Relaxed structures: R-3m RbDyS2(11-20) on Pm-3m SrTiO3(110)

2 cells of RbDyS2(11-20) on 5 of SrTiO3(110), with [1-100] along [1-11]; the film is strained by +4.7% and −3.5% in the plane and −0.3% along its normal. The learned potential PET-MAD placed the film on the substrate, for up to three pairs of terminations. DFT then relaxed up to 6 Å on each side of the interface, with the rest of the substrate held and the rest of the film rigid, and the same atoms of each slab alone.

The interface (18 Dy, 105 O, 18 Rb, 36 S, 35 Sr and 35 Ti atoms), relaxed in r2SCAN+rVV10:
247
Lattice="3.902 5.5182 0 -11.7059 11.0365 0 0 0 50.4" pbc="T T F"
O -1.948 4.438 6.596
O 1.954 4.438 6.596
O -9.752 9.956 6.596
O -5.85 9.956 6.596
O -1.948 9.956 6.596
O 0.002 2.602 7.502
O -7.802 8.12 7.502
O -3.9 8.12 7.502
O 0.002 8.12 7.502
O -7.802 13.638 7.502
Ti -1.95 3.034 7.625
Ti 1.952 3.034 7.625
Ti -5.852 8.552 7.625
Ti -1.95 8.552 7.625
Ti -5.852 14.07 7.625
Sr 0.001 0.075 7.678
Sr -3.9 5.593 7.678
Sr 0.001 5.593 7.678
Sr -7.802 11.111 7.678
Sr -3.901 11.111 7.678
O -5.852 6.721 8.915
O -1.95 6.721 8.915
O 1.952 6.721 8.915
O -9.754 12.239 8.915
O -5.852 12.239 8.915
O -1.951 3.964 9.175
O 1.95 3.964 9.175
O -9.755 9.482 9.175
O -5.854 9.482 9.175
O -1.952 9.482 9.175
Sr 0.001 2.793 10.449
O -3.902 5.502 10.41
O 0 5.502 10.41
Ti -5.851 5.583 10.402
Ti -1.949 5.583 10.402
Ti 1.953 5.583 10.402
Sr -7.803 8.312 10.449
Sr -3.901 8.312 10.449
Sr 0.001 8.312 10.449
O -7.804 11.02 10.41
O -3.902 11.02 10.41
Ti -9.753 11.101 10.402
Ti -5.851 11.102 10.402
Sr -7.803 13.83 10.449
O -7.804 16.538 10.41
O -1.951 4.139 11.795
O 1.951 4.139 11.795
O -5.853 6.898 11.795
O -1.951 6.898 11.795
O 1.951 6.898 11.795
O -9.755 9.657 11.795
O -5.853 9.657 11.795
O -1.951 9.657 11.795
O -9.755 12.416 11.795
O -5.853 12.416 11.795
Sr 0 0 13.175
Ti -1.951 2.759 13.175
O 0 2.759 13.175
Ti 1.951 2.759 13.175
Sr -3.902 5.518 13.175
Sr 0 5.518 13.175
O -7.804 8.277 13.175
Ti -5.853 8.277 13.175
O -3.902 8.277 13.175
Ti -1.951 8.277 13.175
O 0 8.277 13.175
Sr -7.804 11.037 13.175
Sr -3.902 11.037 13.175
O -7.804 13.796 13.175
Ti -5.853 13.796 13.175
O -1.951 4.139 14.554
O 1.951 4.139 14.554
O -5.853 6.898 14.554
O -1.951 6.898 14.554
O 1.951 6.898 14.554
O -9.755 9.657 14.554
O -5.853 9.657 14.554
O -1.951 9.657 14.554
O -9.755 12.416 14.554
O -5.853 12.416 14.554
O 0 0 15.934
Sr 0 2.759 15.934
Ti -5.853 5.518 15.934
O -3.902 5.518 15.934
Ti -1.951 5.518 15.934
O 0 5.518 15.934
Ti 1.951 5.518 15.934
Sr -7.804 8.277 15.934
Sr -3.902 8.277 15.934
Sr 0 8.277 15.934
Ti -9.755 11.037 15.934
O -7.804 11.037 15.934
Ti -5.853 11.037 15.934
O -3.902 11.037 15.934
Sr -7.804 13.796 15.934
O -1.951 4.139 17.313
O 1.951 4.139 17.313
O -5.853 6.898 17.313
O -1.951 6.898 17.313
O 1.951 6.898 17.313
O -9.755 9.657 17.313
O -5.853 9.657 17.313
O -1.951 9.657 17.313
O -9.755 12.416 17.313
O -5.853 12.416 17.313
Sr 0 0 18.693
Ti -1.951 2.759 18.693
O 0 2.759 18.693
Ti 1.951 2.759 18.693
Sr -3.902 5.518 18.693
Sr 0 5.518 18.693
O -7.804 8.277 18.693
Ti -5.853 8.277 18.693
O -3.902 8.277 18.693
Ti -1.951 8.277 18.693
O 0 8.277 18.693
Sr -7.804 11.037 18.693
Sr -3.902 11.037 18.693
O -7.804 13.796 18.693
Ti -5.853 13.796 18.693
O -1.956 4.136 20.028
O 1.956 4.172 19.992
O -9.754 9.686 19.982
O -1.96 9.659 20.033
O -5.829 6.901 20.127
O -1.976 6.913 20.139
O 1.94 6.922 20.133
O -5.835 9.639 20.061
O -9.715 12.437 20.118
O -5.875 12.435 20.154
O 0.003 0.028 21.407
Sr 0.01 2.779 21.387
O 0.004 5.466 21.375
Ti 1.91 5.532 21.436
Sr -7.772 8.284 21.446
Sr -3.909 8.26 21.394
Sr -0.055 8.279 21.401
Ti -9.748 11.052 21.443
O -3.897 11.059 21.409
Sr -7.81 13.752 21.351
O -3.921 5.414 21.484
Ti -1.929 5.567 21.489
O -7.782 10.912 21.48
Ti -5.844 11.076 21.501
Ti -1.975 11.058 21.476
O 2.06 3.885 22.57
O -9.874 9.393 22.584
O -1.94 3.951 22.698
O -2.106 9.446 22.713
O -5.668 9.467 22.775
O -9.705 12.17 22.94
O -1.99 6.639 22.985
O -5.832 6.709 22.999
O 1.931 6.658 22.996
O -5.843 12.151 23.028
Sr 0.018 0.081 24.001
Ti -2.037 2.794 24.029
O -0.039 8.157 24.005
Ti 1.992 2.959 24.125
Sr -3.9 5.43 24.085
O -7.784 8.289 24.135
Ti -5.911 13.959 24.13
O 0.046 2.633 24.209
Ti -1.95 8.439 24.261
Ti -5.823 8.473 24.251
Sr -3.828 11.112 24.301
Sr -7.879 10.963 24.381
O -7.822 13.46 24.367
O -3.918 7.949 24.542
O 2.137 4.388 25.146
Sr -0.098 5.272 25.076
O -9.975 9.84 25.146
O -1.868 9.836 25.294
O -2.144 3.895 25.517
O -5.763 9.881 25.454
S -3.557 12.202 27.099
S -0.676 7.254 27.153
Rb -4.077 7.03 27.326
Rb -7.859 15.039 27.319
S -8.386 10.412 27.533
Dy -5.85 10.866 27.537
Dy -2.152 2.994 27.559
S 0.393 3.63 27.583
Rb -2.072 9.743 29.006
Dy -0.103 5.574 29.324
S 2.401 6.551 29.334
Dy -7.965 8.368 29.261
S -2.759 4.712 29.403
S -5.291 9.18 29.42
Rb -9.886 12.476 29.398
S -6.516 12.849 29.355
S -3.41 12.069 31.32
Rb -7.918 15.222 31.313
Dy -2.08 2.809 31.412
S 0.46 3.792 31.395
Rb -4.021 6.951 31.438
S -0.73 7.381 31.351
S -8.504 10.118 31.382
Dy -5.955 11.101 31.408
S -2.673 4.623 33.374
Dy -0.117 5.573 33.374
S 2.44 6.529 33.375
Dy -7.921 8.332 33.374
S -5.364 9.288 33.375
Rb -2.067 9.716 33.374
Rb -9.871 12.475 33.374
S -6.575 12.9 33.374
Dy -2.068 2.814 35.388
S 0.489 3.77 35.389
Rb -4.018 6.956 35.388
S -0.722 7.382 35.388
S -8.526 10.141 35.388
Dy -5.97 11.091 35.388
S -3.413 12.047 35.389
Rb -7.92 15.234 35.388
S -2.673 4.623 37.402
Dy -0.117 5.573 37.402
S 2.44 6.529 37.403
Dy -7.921 8.332 37.402
S -5.364 9.288 37.403
Rb -2.067 9.716 37.402
Rb -9.871 12.475 37.402
S -6.575 12.9 37.402
Dy -2.069 2.815 39.355
S 0.466 3.788 39.436
Rb -4.016 6.956 39.429
S -0.698 7.362 39.434
S -8.502 10.121 39.434
Dy -5.971 11.092 39.355
S -3.436 12.066 39.436
Rb -7.918 15.233 39.429
S -2.698 4.688 41.41
S 2.467 6.466 41.409
S -5.337 9.226 41.409
S -6.6 12.965 41.41
Dy -0.115 5.574 41.569
Dy -7.919 8.333 41.569
Rb -2.065 9.713 41.57
Rb -9.869 12.472 41.57
Dy -2.067 2.817 43.112
Dy -5.969 11.095 43.112
S 0.364 3.68 43.5
S -0.594 7.474 43.501
S -8.398 10.233 43.501
S -3.537 11.957 43.5
Rb -4.024 6.957 43.769
Rb -7.926 15.234 43.769

The strained slab of R-3m RbDyS2(11-20) alone (18 Dy, 18 Rb and 36 S atoms), relaxed in r2SCAN+rVV10:
72
Lattice="3.902 5.5182 0 -11.7059 11.0365 0 0 0 30.24" pbc="T T F"
Rb -7.928 15.209 6.742
Rb -4.022 6.926 6.756
S 0.362 3.663 7.042
S -0.589 7.439 7.042
S -8.393 10.199 7.042
S -3.54 11.94 7.043
Dy -2.066 2.792 7.426
Dy -5.967 11.069 7.425
Dy -0.114 5.551 8.957
Dy -7.918 8.31 8.956
Rb -2.066 9.687 8.963
Rb -9.867 12.45 8.965
S -2.695 4.645 9.124
S 2.466 6.458 9.124
S -5.338 9.217 9.124
S -6.596 12.922 9.123
S 0.473 3.77 11.092
Rb -4.016 6.93 11.101
S -0.701 7.331 11.093
S -8.505 10.09 11.093
S -3.429 12.047 11.092
Rb -7.916 15.208 11.099
Dy -2.066 2.791 11.176
Dy -5.968 11.069 11.176
S -2.671 4.598 13.113
Dy -0.115 5.549 13.113
S 2.442 6.505 13.115
Dy -7.919 8.308 13.113
S -5.362 9.264 13.115
Rb -2.065 9.691 13.114
Rb -9.869 12.45 13.114
S -6.573 12.876 13.113
Dy -2.066 2.789 15.127
S 0.491 3.745 15.129
Rb -4.016 6.932 15.127
S -0.72 7.357 15.127
S -8.524 10.117 15.127
Dy -5.968 11.067 15.127
S -3.411 12.023 15.129
Rb -7.918 15.21 15.127
S -2.671 4.598 17.141
Dy -0.115 5.549 17.141
S 2.442 6.505 17.142
Dy -7.919 8.308 17.141
S -5.362 9.264 17.142
Rb -2.065 9.691 17.141
Rb -9.869 12.45 17.141
S -6.573 12.876 17.141
Dy -2.067 2.791 19.094
Dy -5.969 11.068 19.094
S 0.468 3.764 19.175
Rb -4.014 6.932 19.168
S -0.696 7.338 19.174
S -8.5 10.097 19.174
S -3.434 12.041 19.175
Rb -7.916 15.209 19.168
S -2.696 4.663 21.149
S 2.469 6.442 21.149
S -5.335 9.201 21.149
S -6.598 12.941 21.149
Dy -0.113 5.549 21.308
Dy -7.917 8.309 21.308
Rb -2.063 9.689 21.31
Rb -9.867 12.448 21.31
Dy -2.065 2.793 22.852
Dy -5.967 11.07 22.852
S 0.366 3.655 23.24
S -0.592 7.449 23.24
S -8.396 10.209 23.24
S -3.535 11.933 23.24
Rb -4.022 6.933 23.508
Rb -7.924 15.21 23.508
